Relaxed structures: Fm-3m PbSe(110) on I4/mcm Ba3SiO5(112)

3 cells of PbSe(110) on 1 of Ba3SiO5(112), with [1-1-2] along [11-1]; the film is strained by +1.1% and −3.6% in the plane and +1.7% along its normal. The learned potential PET-MAD placed the film on the substrate, for up to three pairs of terminations. DFT then relaxed up to 6 Å on each side of the interface, with the rest of the substrate held and the rest of the film rigid, and the same atoms of each slab alone.

The strained slab of Fm-3m PbSe(110) alone (33 Pb and 33 Se atoms), relaxed in r2SCAN+rVV10:
66
Lattice="7.6082 0 0 0 10.2555 0 0 0 35.84" pbc="T T F"
Se 1.987 1.13 6.982
Pb 6.828 2.929 7.048
Se 4.524 4.548 6.983
Pb 1.756 6.348 7.047
Se 7.061 7.968 6.982
Pb 4.291 9.768 7.046
Se 5.716 1.115 8.994
Pb 3.176 2.878 8.958
Se 0.644 4.533 8.993
Pb 5.713 6.299 8.958
Se 3.18 7.953 8.993
Pb 0.64 9.717 8.959
Se 1.983 1.117 11.391
Pb 6.937 2.87 11.406
Se 4.518 4.536 11.391
Pb 1.865 6.289 11.406
Se 7.054 7.955 11.391
Pb 4.401 9.708 11.406
Se 5.733 1.133 13.507
Pb 3.197 2.842 13.507
Se 0.661 4.551 13.507
Pb 5.733 6.261 13.507
Se 3.197 7.97 13.507
Pb 0.661 9.679 13.507
Se 1.929 1.133 15.715
Pb 7.001 2.842 15.715
Se 4.465 4.551 15.715
Pb 1.929 6.261 15.715
Se 7.001 7.97 15.715
Pb 4.465 9.679 15.715
Se 5.733 1.133 17.924
Pb 3.197 2.842 17.924
Se 0.661 4.551 17.924
Pb 5.733 6.261 17.924
Se 3.197 7.97 17.924
Pb 0.661 9.679 17.924
Se 1.929 1.133 20.133
Pb 7.001 2.842 20.133
Se 4.465 4.551 20.133
Pb 1.929 6.261 20.133
Se 7.001 7.97 20.133
Pb 4.465 9.679 20.133
Se 5.733 1.133 22.341
Pb 3.197 2.842 22.341
Se 0.661 4.551 22.341
Pb 5.733 6.261 22.341
Se 3.197 7.97 22.341
Pb 0.661 9.679 22.341
Se 1.969 1.119 24.445
Se 4.505 4.538 24.445
Se 7.041 7.956 24.445
Pb 6.962 2.864 24.453
Pb 1.889 6.282 24.453
Pb 4.425 9.7 24.453
Se 5.72 1.111 26.879
Pb 3.199 2.861 26.886
Se 0.648 4.529 26.879
Pb 5.735 6.279 26.886
Se 3.184 7.948 26.879
Pb 0.663 9.698 26.886
Pb 6.84 2.922 28.841
Pb 1.768 6.341 28.841
Pb 4.304 9.759 28.841
Se 2.008 1.103 28.862
Se 4.544 4.521 28.862
Se 7.08 7.94 28.862
